Relaxed surfaces of Ca3In4O9 (C2/m)

Miller indices refer to the conventional cell with roughly a = 10.4 Å, b = 3.3 Å, c = 12.3 Å, beta = 102.5°. A slab's termination, or an adsorbate's site, needn't be the most stable one. Unless it was free, the lattice is the bulk crystal's, which may come from another functional.

A (101) slab (9 Ca, 12 In and 27 O atoms), relaxed in r2SCAN+rVV10:
48
Lattice="3.1871 0 0 0 17.8208 0 0 0 26.7283" pbc="T T F"
O 0 6.295 7.613
In 0 4.521 8.391
O 0 9.459 8.372
Ca 1.594 7.56 8.541
O 0 2.651 8.928
In 1.594 10.665 9.048
O 0 12.242 9.235
Ca 1.594 13.772 9.664
O 1.594 5.002 9.937
O 0 15.525 10.047
Ca 1.594 2.459 10.51
O 0 7.543 10.592
In 1.594 16.879 10.601
O 0 0.424 11.011
O 1.594 10.305 11.123
In 0 5.52 11.369
In 1.594 8.338 11.837
O 1.594 13.461 11.895
O 0 3.48 11.987
Ca 0 11.44 12.211
O 1.594 6.303 12.691
In 0 14.635 12.728
O 1.594 16.24 12.695
Ca 0 0 13.364
O 0 8.91 13.364
O 1.594 1.581 14.033
In 0 3.186 14
O 1.594 11.518 14.038
Ca 0 6.38 14.517
O 0 14.341 14.741
O 1.594 4.36 14.834
In 1.594 9.483 14.891
In 0 12.301 15.36
O 1.594 7.516 15.606
O 0 17.397 15.718
In 1.594 0.941 16.127
O 0 10.278 16.137
Ca 1.594 15.361 16.218
O 0 2.296 16.682
O 1.594 12.819 16.792
Ca 1.594 4.049 17.065
O 0 5.579 17.493
In 1.594 7.156 17.68
O 0 15.17 17.8
Ca 1.594 10.261 18.188
In 0 13.3 18.337
O 0 8.362 18.356
O 0 11.526 19.115

A (11-1) slab (12 Ca, 16 In and 36 O atoms), relaxed in r2SCAN+rVV10 with the first 25 atoms held:
64
Lattice="5.5756 0 0 2.2581 12.2013 0 0 0 27.2273" pbc="T T F"
Ca 4.665 0.585 11.323
O 3.006 6.685 11.323
O 5.859 10.775 11.392
O 5.808 7.982 11.921
Ca 4.127 4.253 12.138
O 2.693 1.418 12.255
In 4.048 11.421 12.41
O 3.011 9.576 12.455
In 1.172 6.146 12.565
In 3.929 7.81 13.078
In 1.053 2.535 13.234
O 2.09 4.379 13.189
O 0.15 0.337 13.388
Ca 6.55 9.703 13.505
O 4.868 5.974 13.722
Ca 3.754 1.17 14.321
O 4.817 3.18 14.252
O 2.095 7.27 14.321
O 4.948 11.36 14.39
O 4.897 8.567 14.919
Ca 3.216 4.837 15.136
O 1.782 2.002 15.253
In 3.137 12.006 15.407
O 2.1 10.161 15.452
In 5.837 6.73 15.563
Ca 2.564 8.327 7.742
Ca 5.4 0.158 8.289
O 0.689 2.163 8.426
O 3.778 6.194 8.431
O 6.853 10.217 8.357
O 6.757 7.394 9.033
Ca 4.97 3.759 9.168
O 3.491 0.682 9.268
O 3.962 9.063 9.284
In 5.069 10.838 9.429
In 2.165 5.626 9.651
In 4.88 7.227 9.962
In 1.897 1.901 10.123
O 2.959 3.752 10.121
O 3.265 11.869 10.299
Ca 1.925 9.205 10.534
O 5.806 5.36 10.677
O 5.692 2.606 11.301
In 3.055 8.402 15.999
In 5.759 3.116 16.183
O 1.174 4.998 16.208
O 4.788 0.859 16.415
O 3.915 6.522 16.664
Ca 5.672 10.416 16.743
O 3.937 3.796 17.258
O 6.731 7.788 17.416
O 4.034 12.006 17.362
Ca 2.92 1.757 17.515
O 4.105 9.083 17.795
O 1.033 2.677 18.145
Ca 2.179 5.498 18.168
In 5.645 0.438 18.393
In 4.854 7.184 18.495
O 7.002 10.747 18.709
In 2.339 8.986 18.926
In 5.018 3.588 19.102
O 5.727 5.474 19.312
O 4.318 1.688 19.43
O 3.055 7.209 19.603
